Relaxed structures from a DFT study of interstitial H in amorphous In-Ga oxide (In:Ga = 1:2)

They can include metastable forms and reference structures, such as a clean host or a free molecule. Learned potentials proposed many of the starting structures, and made any amorphous part.

A periodic cell (Ga48HIn24O108, charge +1), relaxed in HSE06:
181
Lattice="13.0232 0 0 0 13.0232 0 0 0 13.0232" pbc="T T T"
In 12.731 0.408 0.026
O 2.293 10.473 0.064
O 0.495 7.188 0.174
Ga 11.311 10.6 0.432
O 9.309 3.381 0.544
Ga 9.295 8.117 0.517
O 9.595 9.981 0.503
O 8.49 6.35 0.628
O 2.939 1.102 0.707
O 0.492 2.226 0.682
O 12.008 4.395 0.747
Ga 2.723 12.253 0.712
Ga 7.488 3.46 0.967
In 2.211 8.428 1.042
O 9.003 12.462 1.04
In 3.524 4.768 1.192
Ga 0.463 5.667 1.245
O 11.083 1.318 1.308
O 6.754 1.779 1.31
O 6.862 9.523 1.498
In 5.104 10.656 1.48
O 0.958 12.649 1.593
In 5.86 7.57 1.686
Ga 8.175 10.869 1.699
Ga 11.963 2.921 2.008
O 6.578 12.171 1.96
Ga 1.693 1.635 2.121
O 5.174 5.609 2.064
O 2.17 6.198 2.084
O 4.183 8.774 2.072
O 11.643 10.963 2.173
O 3.533 11.706 2.275
O 9.422 8.331 2.449
O 2.718 3.408 2.654
O 7.682 4.096 2.723
In 10.093 12.976 2.723
O 1.7 9.331 2.794
Ga 6.763 0.767 2.924
O 12.86 5.301 3.012
In 0.597 11.101 2.96
O 9.972 5.703 3.134
O 0.219 2.262 3.159
O 6.922 6.935 3.365
O 10.738 2.977 3.497
Ga 6.216 5.019 3.475
Ga 8.741 7.039 3.507
In 10.666 9.594 3.55
O 8.967 11.042 3.463
O 2.674 0.949 3.577
O 8.43 0.897 3.728
Ga 9.283 4.047 3.703
Ga 3.868 2.342 3.806
In 1.713 5.059 3.889
Ga 3.38 9.129 3.903
O 5.241 0.849 4.004
Ga 11.559 6.184 3.954
O 11.931 7.951 3.991
Ga 3.613 12.399 4.017
O 5.188 3.588 4.088
O 11.328 0.038 4.398
O 4.433 10.661 4.39
O 12.439 10.369 4.601
O 1.823 11.626 4.638
In 12.204 2.014 4.92
O 4.398 7.883 4.924
H 1.915 10.687 4.999
Ga 0.233 8.614 5.208
O 3.108 5.28 5.319
O 8.656 7.253 5.342
O 2.039 9.125 5.33
O 8.795 4.383 5.422
O 6.269 5.387 5.417
O 0.542 3.965 5.547
O 0.909 6.736 5.484
In 6.424 7.532 5.502
O 10.118 9.937 5.644
In 8.218 11.001 5.603
In 9.02 1.228 5.715
O 3.521 2.547 5.708
Ga 11.386 11.637 5.662
Ga 4.621 4.408 5.765
O 11.205 5.731 5.765
O 6.695 9.619 5.912
O 0.779 1.4 6.132
Ga 5.101 10.966 6.072
O 3.782 12.588 6.078
In 5.35 1.285 6.23
O 7.306 2.163 6.205
O 6.455 12.293 6.23
In 2.929 7.219 6.276
O 10.741 2.108 6.446
Ga 1.82 2.868 6.392
Ga 12.909 5.483 6.418
Ga 9.415 5.976 6.51
O 9.64 12.375 6.452
In 1.724 12.684 6.528
Ga 7.286 3.998 6.579
O 12.816 11.78 6.817
O 12.416 8.512 6.961
Ga 10.616 8.916 7.116
O 5.449 3.638 7.232
O 4.142 6.029 7.59
O 6.548 7.571 7.66
O 8.428 4.932 7.82
O 9.761 7.449 7.83
O 4.882 10.086 7.755
O 7.846 10.947 7.919
O 2.298 8.367 8.014
Ga 6.704 9.411 7.992
O 2.1 3.346 8.107
O 5.485 0.82 8.213
Ga 11.025 1.866 8.236
O 0.16 5.72 8.185
O 10.576 10.356 8.284
Ga 6.658 12.388 8.315
In 0.41 7.769 8.6
Ga 9.48 11.932 8.573
Ga 12.647 12.097 8.595
O 1.273 12.971 8.669
O 11.117 0.082 8.764
In 3.898 4.224 8.807
Ga 5.41 6.664 8.782
O 8.208 0.295 8.915
O 12.316 3.039 8.875
Ga 3.579 9.325 8.874
Ga 0.823 4.225 9.234
O 9.771 2.613 9.421
Ga 8.575 4.553 9.659
O 7.38 9.145 9.717
O 12.827 10.652 9.741
In 8.986 7.802 9.822
O 4.577 8.018 9.77
O 2.316 5.128 9.948
O 5.678 11.958 9.914
Ga 5.099 0.912 9.98
O 5.324 5.303 10.015
O 7.336 3.283 10.072
Ga 11.081 10.149 10.091
Ga 8.165 1.627 10.22
O 4.505 2.736 10.229
O 3.017 10.44 10.236
Ga 1.717 0.617 10.292
Ga 11.278 3.53 10.371
O 7.874 6.168 10.364
O 10.916 8.368 10.421
O 9.689 11.275 10.462
O 0.558 7.801 10.629
O 3.497 0.331 10.773
O 12.856 4.589 10.901
O 10.039 4.794 10.887
O 1.485 2.33 11.01
Ga 4.451 11.307 11.114
Ga 5.799 3.849 11.151
O 6.433 1.23 11.262
In 1.166 10.514 11.351
In 1.713 6.226 11.511
Ga 7.201 9.79 11.454
Ga 4.649 8.037 11.602
O 0.964 12.603 11.614
O 9.035 0.95 11.772
O 11.633 2.33 11.799
O 5.352 9.731 11.836
Ga 12.173 7.917 11.912
In 3.32 2.205 12.029
O 8.217 8.309 11.971
Ga 9.345 12.123 12.114
Ga 0.345 3.375 12.246
Ga 7.372 6.306 12.158
O 7.581 11.421 12.207
O 3.08 7.556 12.373
O 12.47 9.69 12.386
O 6.963 4.439 12.518
O 11.221 12.154 12.487
O 4.42 3.775 12.649
O 5.792 7.083 12.66
Ga 10.135 1.932 12.836
O 4.624 12.036 12.847
In 6.547 0.107 12.976
O 1.606 4.66 13.011
In 10.194 5.222 12.998
O 10.85 7.207 12.958

A periodic cell (Ga48HIn24O108, charge -1), relaxed in r2SCAN:
181
Lattice="13.0232 0 0 0 13.0232 0 0 0 13.0232" pbc="T T T"
In 10.182 5.251 0.019
In 12.733 0.442 0.069
O 2.288 10.459 0.088
O 0.491 7.191 0.176
Ga 9.289 8.155 0.536
O 9.611 10.017 0.525
Ga 11.333 10.637 0.458
O 9.315 3.404 0.58
O 2.968 1.143 0.681
O 0.509 2.277 0.72
O 12.023 4.41 0.728
O 8.456 6.394 0.656
Ga 2.699 12.281 0.665
Ga 7.481 3.509 0.962
O 9.03 12.508 1.04
In 2.232 8.445 1.059
In 3.537 4.839 1.193
O 11.11 1.349 1.331
O 6.774 1.818 1.278
Ga 0.482 5.682 1.263
O 6.87 9.565 1.519
In 5.882 7.611 1.643
In 5.088 10.693 1.633
O 0.971 12.696 1.608
Ga 8.177 10.922 1.692
O 5.241 5.636 2.01
O 6.603 12.216 1.98
Ga 1.738 1.65 2.115
Ga 12.011 2.963 2.076
O 2.155 6.234 2.117
O 4.18 8.771 2.076
O 11.654 11.039 2.202
O 3.481 11.763 2.258
O 9.426 8.343 2.458
O 2.748 3.456 2.634
O 7.701 4.118 2.725
In 10.167 12.968 2.727
O 1.679 9.32 2.826
Ga 6.843 0.84 2.912
O 12.851 5.182 3.007
In 0.637 11.142 3.048
O 10.012 5.682 3.12
O 0.268 2.234 3.193
O 6.954 6.966 3.356
O 2.782 1.034 3.521
O 10.783 2.962 3.54
Ga 6.254 5.088 3.477
Ga 8.782 7.021 3.508
O 8.99 11.07 3.456
In 10.682 9.595 3.554
O 8.518 0.957 3.698
Ga 9.314 4.016 3.695
Ga 3.967 2.388 3.774
In 1.708 4.979 3.921
O 5.38 1.013 3.988
Ga 11.604 6.125 3.994
O 11.929 7.904 3.966
Ga 3.317 9.145 3.968
Ga 3.44 12.379 4.041
O 5.204 3.698 4.075
O 4.454 10.647 4.304
O 11.344 0.011 4.452
O 12.423 10.32 4.635
O 1.782 11.761 4.59
O 4.428 7.894 4.931
In 12.36 1.885 4.999
Ga 0.227 8.562 5.191
O 3.147 5.298 5.286
O 8.713 7.241 5.343
O 8.816 4.356 5.415
O 6.321 5.417 5.444
O 0.825 6.569 5.429
O 2.03 8.914 5.363
In 6.441 7.561 5.5
O 0.594 3.778 5.62
In 8.226 11.032 5.592
In 9.102 1.252 5.7
O 3.597 2.579 5.702
O 10.097 9.921 5.654
Ga 11.375 11.595 5.705
Ga 4.653 4.443 5.789
O 11.219 5.632 5.785
O 6.719 9.636 5.882
Ga 5.119 11.026 5.994
O 3.903 12.613 5.965
O 0.931 1.136 6.169
In 5.397 1.276 6.182
O 6.53 12.32 6.185
O 7.375 2.151 6.253
In 2.916 7.174 6.26
Ga 12.924 5.315 6.441
O 10.831 2.099 6.477
Ga 1.901 2.629 6.455
Ga 9.445 5.946 6.509
O 9.652 12.378 6.493
Ga 7.317 3.991 6.588
In 1.782 12.24 6.61
O 12.401 8.454 6.942
O 12.712 11.688 6.924
Ga 10.612 8.894 7.116
O 5.502 3.638 7.24
O 4.176 5.995 7.551
O 6.564 7.591 7.667
O 4.917 10.158 7.698
H 2.432 10.853 7.684
O 8.466 4.924 7.824
O 9.791 7.407 7.838
O 7.825 10.961 7.94
Ga 6.67 9.434 7.996
O 2.147 3.267 8.135
O 2.299 8.212 8.065
O 5.46 0.816 8.196
O 0.16 5.619 8.204
Ga 11.017 1.857 8.277
O 10.493 10.288 8.33
Ga 6.639 12.396 8.312
In 0.387 7.686 8.586
Ga 9.447 11.923 8.586
Ga 3.401 9.56 8.681
Ga 12.615 12.164 8.663
O 1.15 0.086 8.758
O 11.042 0.086 8.842
In 3.933 4.227 8.785
Ga 5.342 6.757 8.777
O 8.184 0.306 8.941
O 12.332 2.999 8.926
Ga 0.868 4.136 9.275
O 9.761 2.651 9.434
Ga 8.595 4.564 9.667
O 4.518 8.162 9.674
O 7.357 9.156 9.727
In 8.978 7.83 9.793
O 12.78 10.708 9.809
O 2.34 5.102 9.95
O 5.67 11.975 9.934
Ga 5.09 0.927 9.973
O 5.304 5.387 10.027
O 7.321 3.317 10.061
Ga 11.055 10.147 10.122
Ga 8.143 1.649 10.234
O 4.533 2.773 10.224
O 3 10.457 10.28
Ga 1.694 0.649 10.354
Ga 11.287 3.551 10.397
O 7.889 6.185 10.359
O 10.907 8.361 10.459
O 9.643 11.262 10.493
O 0.535 7.811 10.628
O 3.492 0.39 10.78
O 12.862 4.62 10.917
O 10.044 4.812 10.921
O 1.461 2.392 11.024
Ga 5.8 3.923 11.146
Ga 4.452 11.29 11.132
O 6.431 1.25 11.258
In 1.161 10.511 11.374
In 1.713 6.24 11.492
Ga 4.618 8.078 11.505
Ga 7.196 9.818 11.459
O 1.059 12.618 11.742
O 9.045 0.982 11.776
O 11.638 2.338 11.82
O 5.359 9.742 11.838
Ga 12.168 7.917 11.936
In 3.325 2.276 12.019
O 8.224 8.34 11.982
Ga 7.373 6.366 12.144
Ga 9.345 12.152 12.129
O 7.577 11.44 12.247
Ga 0.326 3.42 12.29
O 3.085 7.565 12.354
O 12.471 9.686 12.431
O 7 4.483 12.497
O 11.238 12.172 12.47
O 4.449 3.844 12.637
O 5.771 7.121 12.596
Ga 10.137 1.952 12.868
O 4.609 12.038 12.861
In 6.496 0.121 12.979
O 1.632 4.685 13.019
O 10.844 7.231 13.007

A periodic cell (Ga48HIn24O108, charge -1), relaxed in HSE06:
181
Lattice="13.0232 0 0 0 13.0232 0 0 0 13.0232" pbc="T T T"
O 1.621 4.694 -0.001
In 12.738 0.434 0.097
O 2.296 10.486 0.065
O 0.511 7.207 0.19
O 9.318 3.411 0.547
Ga 9.314 8.137 0.531
O 9.624 9.998 0.523
Ga 11.343 10.618 0.458
O 8.499 6.374 0.631
O 2.946 1.139 0.672
O 0.499 2.271 0.727
O 12.025 4.412 0.746
Ga 2.706 12.284 0.689
Ga 7.498 3.508 0.956
In 2.235 8.477 1.031
O 9.051 12.478 1.054
In 3.534 4.82 1.213
O 11.099 1.345 1.335
O 6.803 1.809 1.262
Ga 0.49 5.692 1.271
O 6.867 9.57 1.527
In 5.107 10.703 1.621
O 0.972 12.674 1.615
In 5.866 7.619 1.651
Ga 8.193 10.903 1.702
O 5.226 5.651 2.011
O 6.616 12.22 1.966
Ga 1.737 1.66 2.122
Ga 11.998 2.956 2.077
O 2.163 6.208 2.127
O 4.184 8.789 2.054
O 11.67 10.984 2.202
O 3.519 11.769 2.259
O 9.436 8.337 2.459
O 2.738 3.447 2.643
O 7.699 4.118 2.721
In 10.155 12.97 2.736
O 1.702 9.34 2.795
Ga 6.852 0.841 2.897
O 12.858 5.21 3.018
In 0.623 11.124 3.059
O 0.253 2.224 3.193
O 10.002 5.693 3.153
O 6.952 6.972 3.344
O 2.8 1.026 3.503
O 10.77 2.972 3.531
Ga 6.25 5.095 3.465
Ga 8.775 7.033 3.516
O 8.992 11.055 3.465
In 10.683 9.587 3.563
O 8.518 0.945 3.707
Ga 9.308 4.029 3.704
Ga 3.972 2.381 3.781
In 1.707 4.989 3.924
O 5.409 1.045 3.985
Ga 11.599 6.125 4.008
O 11.915 7.902 3.998
Ga 3.314 9.14 3.956
Ga 3.426 12.364 4.041
O 5.177 3.721 4.055
O 4.435 10.634 4.321
O 11.357 13.018 4.429
O 12.415 10.311 4.646
O 1.767 11.767 4.58
O 4.423 7.888 4.923
In 12.365 1.862 4.998
Ga 0.211 8.552 5.217
O 3.131 5.289 5.302
O 8.689 7.234 5.349
O 2.017 8.883 5.33
O 8.803 4.357 5.421
O 6.309 5.425 5.426
O 0.817 6.562 5.452
In 6.43 7.561 5.502
O 0.594 3.769 5.62
In 8.223 11.018 5.599
In 9.079 1.25 5.706
O 3.608 2.571 5.704
O 10.095 9.916 5.662
Ga 11.363 11.595 5.7
Ga 4.649 4.439 5.771
O 11.211 5.627 5.796
O 6.721 9.631 5.891
O 3.907 12.615 5.942
Ga 5.108 11.023 6
O 0.947 1.141 6.157
In 5.399 1.253 6.171
In 2.916 7.175 6.249
O 6.525 12.304 6.194
O 7.362 2.155 6.252
Ga 12.917 5.296 6.441
O 10.825 2.07 6.46
Ga 1.908 2.637 6.456
Ga 9.435 5.947 6.513
O 9.632 12.377 6.463
Ga 7.306 3.997 6.591
In 1.77 12.243 6.595
O 12.697 11.715 6.913
O 12.402 8.452 6.97
Ga 10.614 8.898 7.128
O 5.497 3.678 7.239
O 4.142 6.011 7.569
O 6.537 7.598 7.665
O 4.91 10.15 7.702
H 2.416 10.906 7.667
O 8.463 4.919 7.829
O 9.777 7.418 7.84
O 7.819 10.966 7.948
O 2.298 8.244 8.044
Ga 6.671 9.436 7.999
O 2.15 3.277 8.135
O 5.465 0.826 8.188
O 0.163 5.607 8.199
Ga 11.011 1.859 8.266
O 10.491 10.299 8.329
Ga 6.639 12.403 8.313
In 0.415 7.654 8.576
Ga 9.443 11.925 8.598
Ga 3.425 9.537 8.709
Ga 12.61 12.174 8.655
O 1.124 0.116 8.765
O 11.032 0.087 8.816
In 3.928 4.236 8.79
Ga 5.325 6.759 8.773
O 8.182 0.305 8.944
O 12.327 2.996 8.915
Ga 0.868 4.139 9.278
O 9.763 2.642 9.433
Ga 8.599 4.56 9.671
O 4.514 8.156 9.689
O 7.377 9.155 9.726
In 8.984 7.824 9.801
O 12.779 10.726 9.81
O 5.646 11.984 9.915
Ga 5.084 0.933 9.964
O 2.336 5.109 9.954
O 5.31 5.388 10.02
O 7.338 3.316 10.1
Ga 11.061 10.154 10.113
Ga 8.144 1.641 10.244
O 4.544 2.784 10.228
O 2.998 10.467 10.276
Ga 1.683 0.675 10.352
Ga 11.293 3.535 10.393
O 7.913 6.182 10.376
O 10.892 8.381 10.471
O 9.668 11.28 10.497
O 0.513 7.743 10.612
O 3.482 0.415 10.774
O 12.862 4.598 10.915
O 10.059 4.803 10.905
O 1.473 2.406 11.039
Ga 5.795 3.934 11.149
Ga 4.458 11.29 11.13
O 6.434 1.226 11.247
In 1.158 10.571 11.368
In 1.723 6.233 11.504
Ga 4.627 8.08 11.519
Ga 7.21 9.81 11.463
O 1.031 12.649 11.729
O 9.047 0.973 11.788
O 11.638 2.341 11.825
O 5.37 9.745 11.819
Ga 12.184 7.922 11.927
In 3.33 2.267 12.019
O 8.227 8.335 11.991
Ga 9.36 12.147 12.138
Ga 7.381 6.364 12.154
O 7.592 11.437 12.237
Ga 0.33 3.418 12.297
O 3.084 7.576 12.347
O 12.492 9.691 12.416
O 6.97 4.493 12.517
O 11.247 12.167 12.501
O 4.423 3.841 12.644
O 5.788 7.14 12.608
Ga 10.143 1.95 12.866
O 4.625 12.04 12.855
In 6.51 0.111 12.967
In 10.209 5.243 13.008
O 10.869 7.221 12.992

A periodic cell (Ga48HIn24O108, charge -1), relaxed in r2SCAN:
181
Lattice="13.0232 0 0 0 13.0232 0 0 0 13.0232" pbc="T T T"
In 6.439 0.101 0.024
In 12.733 0.441 0.04
O 2.149 10.402 0.139
O 0.462 7.22 0.182
Ga 11.297 10.642 0.434
O 9.305 3.371 0.546
Ga 9.265 8.141 0.511
O 9.573 10.019 0.528
O 8.435 6.368 0.623
O 2.962 1.067 0.704
O 0.506 2.277 0.698
O 11.991 4.415 0.722
Ga 2.662 12.209 0.69
Ga 7.482 3.471 0.962
O 8.992 12.516 1.039
In 2.22 8.397 1.102
In 3.523 4.818 1.151
Ga 0.443 5.678 1.236
O 11.099 1.343 1.307
O 6.783 1.802 1.349
O 6.849 9.558 1.525
In 5.865 7.599 1.63
O 0.939 12.69 1.608
In 5.071 10.678 1.719
Ga 8.166 10.907 1.7
Ga 11.998 2.964 2.036
O 5.232 5.614 1.979
O 6.583 12.199 2.028
Ga 1.733 1.63 2.098
O 2.145 6.229 2.086
O 4.169 8.749 2.101
O 11.671 10.978 2.172
O 3.41 11.696 2.3
O 9.418 8.319 2.434
O 2.751 3.442 2.607
O 7.712 4.119 2.714
In 10.161 12.969 2.708
O 1.666 9.277 2.874
Ga 6.848 0.828 2.963
O 12.851 5.181 2.993
In 0.648 11.122 3.043
O 10.005 5.668 3.109
O 0.267 2.238 3.154
O 6.94 6.954 3.336
Ga 6.248 5.074 3.449
O 8.998 11.051 3.449
O 2.775 1.023 3.516
O 10.78 2.943 3.516
Ga 8.769 7.002 3.487
In 10.681 9.569 3.537
O 8.53 0.926 3.727
Ga 9.318 4.003 3.691
Ga 3.962 2.376 3.766
In 1.712 4.98 3.893
O 5.372 0.995 4.019
Ga 11.596 6.115 3.975
O 11.931 7.89 3.952
Ga 3.31 9.136 4
O 5.21 3.678 4.05
Ga 3.424 12.375 4.065
O 4.461 10.642 4.318
O 11.356 13.007 4.42
O 12.421 10.301 4.616
O 1.767 11.758 4.608
In 12.383 1.862 4.949
O 4.429 7.891 4.952
Ga 0.237 8.55 5.174
O 3.157 5.296 5.255
O 8.699 7.216 5.322
O 8.832 4.333 5.419
O 6.33 5.395 5.42
O 0.838 6.568 5.409
O 2.036 8.915 5.402
In 6.443 7.537 5.494
O 0.591 3.784 5.588
In 8.236 11.012 5.584
In 9.143 1.224 5.715
O 3.587 2.574 5.681
O 10.099 9.892 5.65
Ga 11.392 11.57 5.681
Ga 4.658 4.433 5.763
O 11.213 5.628 5.768
O 6.723 9.616 5.891
Ga 5.128 11.026 6.009
O 3.907 12.607 5.985
O 0.926 1.136 6.171
In 5.409 1.287 6.2
O 6.548 12.302 6.184
O 7.419 2.113 6.275
In 2.917 7.153 6.268
O 10.896 2.064 6.443
Ga 1.893 2.639 6.425
Ga 12.921 5.322 6.415
Ga 9.437 5.933 6.503
O 9.687 12.343 6.492
Ga 7.325 3.959 6.566
In 1.792 12.238 6.627
O 12.4 8.434 6.924
O 12.725 11.665 6.902
Ga 10.614 8.869 7.115
O 5.515 3.579 7.183
O 4.217 5.967 7.522
O 6.579 7.562 7.661
O 4.942 10.178 7.737
H 2.443 10.838 7.701
O 8.444 4.895 7.831
O 9.766 7.386 7.818
O 7.851 10.935 7.934
Ga 6.686 9.405 7.976
O 2.146 3.313 8.085
O 2.306 8.184 8.075
O 5.511 0.783 8.203
Ga 11.202 1.782 8.212
O 0.128 5.641 8.183
Ga 6.672 12.365 8.317
O 10.523 10.238 8.362
In 0.374 7.711 8.591
Ga 9.496 11.849 8.576
Ga 3.419 9.522 8.687
Ga 12.642 12.082 8.655
O 11.088 0.036 8.844
O 1.135 0.073 8.752
In 3.937 4.224 8.758
Ga 5.382 6.702 8.78
O 8.245 0.248 8.926
O 12.432 2.96 8.914
Ga 0.89 4.189 9.217
O 9.906 2.605 9.309
Ga 8.546 4.565 9.672
O 4.524 8.094 9.663
O 7.356 9.147 9.711
O 12.831 10.603 9.746
In 8.974 7.825 9.791
O 2.347 5.161 9.897
Ga 5.099 0.916 9.972
Ga 8.476 1.661 10.048
O 5.408 5.277 9.97
O 5.782 12.051 10.026
O 4.49 2.737 10.095
O 7.405 3.162 10.089
Ga 11.102 10.088 10.188
O 3.027 10.399 10.297
Ga 1.7 0.614 10.356
Ga 11.344 3.512 10.371
O 7.9 6.169 10.379
O 10.938 8.268 10.378
O 9.671 11.213 10.513
O 0.559 7.809 10.636
O 3.491 0.238 10.704
O 12.897 4.564 10.895
O 10.037 4.718 10.884
O 1.601 2.327 11.08
Ga 5.791 3.754 11.146
Ga 4.444 11.334 11.121
Ga 7.195 9.826 11.442
In 1.163 10.452 11.353
In 1.752 6.25 11.483
Ga 4.613 8.099 11.495
O 8.956 0.981 11.738
O 5.841 1.462 11.655
O 1.023 12.564 11.712
O 11.635 2.272 11.78
O 5.364 9.755 11.775
Ga 12.154 7.878 11.911
In 3.542 2.077 12.048
O 8.23 8.355 11.957
Ga 7.322 6.293 12.144
Ga 9.309 12.14 12.123
Ga 0.461 3.369 12.23
O 12.299 9.713 12.25
O 7.542 11.464 12.238
O 3.092 7.578 12.366
O 4.363 3.874 12.543
O 6.971 4.42 12.483
O 11.192 12.205 12.488
O 5.765 7.128 12.581
Ga 10.127 1.921 12.832
O 4.545 11.951 12.913
O 1.608 4.716 13.004
In 10.165 5.222 13.007
O 10.815 7.208 12.97

A periodic cell (Ga48HIn24O108, charge -1), relaxed in HSE06:
181
Lattice="13.0232 0 0 0 13.0232 0 0 0 13.0232" pbc="T T T"
In 6.449 0.092 0.012
In 12.733 0.427 0.068
O 2.189 10.422 0.111
O 0.481 7.216 0.186
Ga 11.308 10.62 0.441
O 9.311 3.379 0.514
Ga 9.286 8.124 0.504
O 9.586 9.999 0.521
O 8.474 6.35 0.6
O 2.939 1.06 0.695
O 0.494 2.266 0.701
Ga 2.669 12.208 0.715
O 11.991 4.418 0.751
Ga 7.5 3.47 0.955
O 9.012 12.482 1.05
In 2.221 8.416 1.076
In 3.525 4.801 1.165
Ga 0.453 5.678 1.243
O 11.088 1.335 1.309
O 6.821 1.791 1.33
O 6.847 9.561 1.527
In 5.851 7.605 1.642
O 0.938 12.66 1.614
In 5.085 10.683 1.687
Ga 8.178 10.888 1.708
Ga 11.983 2.953 2.036
O 5.221 5.628 1.979
O 6.592 12.2 2.011
Ga 1.733 1.639 2.103
O 2.156 6.21 2.088
O 4.173 8.764 2.079
O 11.67 10.944 2.182
O 3.455 11.705 2.3
O 9.427 8.315 2.436
O 2.741 3.436 2.614
O 7.712 4.119 2.709
In 10.153 12.962 2.715
O 1.687 9.301 2.836
Ga 6.86 0.825 2.946
O 12.865 5.213 3.007
O 9.998 5.681 3.14
In 0.627 11.104 3.055
O 0.25 2.222 3.15
O 6.941 6.959 3.327
Ga 6.248 5.081 3.437
O 2.796 1.016 3.495
O 10.768 2.953 3.507
Ga 8.765 7.015 3.498
In 10.679 9.563 3.549
O 8.991 11.033 3.46
O 8.533 0.909 3.731
Ga 9.315 4.017 3.698
Ga 3.968 2.371 3.769
In 1.718 4.993 3.893
O 5.405 1.033 4.016
O 5.183 3.704 4.028
Ga 11.595 6.116 3.989
O 11.917 7.89 3.985
Ga 3.307 9.134 3.984
Ga 3.411 12.362 4.063
O 4.437 10.628 4.342
O 11.359 12.994 4.406
O 12.412 10.293 4.631
O 1.749 11.768 4.593
In 12.39 1.838 4.946
O 4.425 7.882 4.939
Ga 0.22 8.54 5.203
O 3.143 5.289 5.271
O 8.68 7.212 5.332
O 8.82 4.338 5.423
O 6.319 5.403 5.404
O 0.831 6.561 5.436
O 2.023 8.885 5.365
In 6.431 7.536 5.497
O 0.595 3.773 5.584
In 8.227 10.999 5.589
In 9.127 1.221 5.713
O 3.598 2.569 5.679
Ga 4.657 4.43 5.745
O 10.094 9.889 5.657
Ga 11.376 11.57 5.681
O 11.209 5.623 5.779
O 6.725 9.608 5.904
Ga 5.108 11.03 6.019
O 3.91 12.618 5.958
O 0.942 1.139 6.156
In 5.414 1.271 6.188
O 6.539 12.286 6.191
O 7.414 2.116 6.271
In 2.921 7.155 6.254
O 10.89 2.039 6.425
Ga 1.902 2.643 6.423
Ga 12.918 5.299 6.411
Ga 9.43 5.934 6.509
O 9.661 12.343 6.466
Ga 7.319 3.962 6.569
In 1.775 12.239 6.609
O 12.705 11.692 6.899
O 12.402 8.435 6.955
Ga 10.614 8.871 7.125
O 5.513 3.608 7.175
O 4.187 5.978 7.539
O 6.552 7.569 7.662
O 4.93 10.166 7.741
H 2.418 10.901 7.676
O 8.445 4.889 7.835
O 9.758 7.396 7.828
O 7.84 10.945 7.943
O 2.309 8.216 8.05
Ga 6.686 9.409 7.976
O 2.151 3.318 8.083
O 5.507 0.79 8.193
Ga 11.192 1.792 8.199
O 0.132 5.621 8.175
O 10.516 10.256 8.348
Ga 6.669 12.376 8.318
In 0.409 7.669 8.575
Ga 9.486 11.864 8.573
Ga 3.453 9.483 8.727
Ga 12.636 12.103 8.652
O 11.073 0.045 8.815
O 1.104 0.114 8.763
In 3.932 4.229 8.762
Ga 5.367 6.699 8.776
O 8.236 0.259 8.927
O 12.425 2.961 8.903
Ga 0.892 4.184 9.218
O 9.907 2.604 9.311
Ga 8.554 4.561 9.678
O 4.52 8.083 9.684
O 7.374 9.148 9.708
In 8.974 7.821 9.804
O 12.813 10.644 9.773
O 2.342 5.165 9.899
Ga 5.086 0.921 9.96
O 5.41 5.279 9.966
O 5.763 12.061 10.011
Ga 8.485 1.66 10.057
O 4.503 2.748 10.095
O 7.421 3.162 10.119
Ga 11.088 10.11 10.156
O 3.019 10.412 10.287
Ga 1.693 0.635 10.358
Ga 11.355 3.498 10.372
O 7.921 6.163 10.395
O 10.905 8.316 10.419
O 9.682 11.244 10.505
O 0.522 7.736 10.613
O 3.482 0.246 10.697
O 12.907 4.534 10.896
O 10.057 4.715 10.872
O 1.631 2.336 11.094
Ga 5.785 3.766 11.149
Ga 4.441 11.342 11.117
Ga 7.201 9.821 11.443
In 1.159 10.514 11.359
In 1.75 6.239 11.492
Ga 4.62 8.099 11.516
O 8.968 0.973 11.744
O 5.819 1.443 11.658
O 1.003 12.596 11.709
O 11.637 2.268 11.783
O 5.367 9.759 11.755
Ga 12.168 7.893 11.912
O 8.223 8.351 11.966
In 3.564 2.058 12.055
Ga 9.322 12.134 12.131
Ga 0.485 3.355 12.233
Ga 7.328 6.291 12.154
O 7.553 11.466 12.225
O 12.372 9.703 12.303
O 3.086 7.58 12.356
O 6.95 4.427 12.496
O 11.202 12.188 12.51
O 4.354 3.858 12.557
O 5.779 7.142 12.596
Ga 10.135 1.921 12.829
O 4.561 11.955 12.906
O 1.606 4.715 13.007
In 10.192 5.216 12.98
O 10.836 7.2 12.96
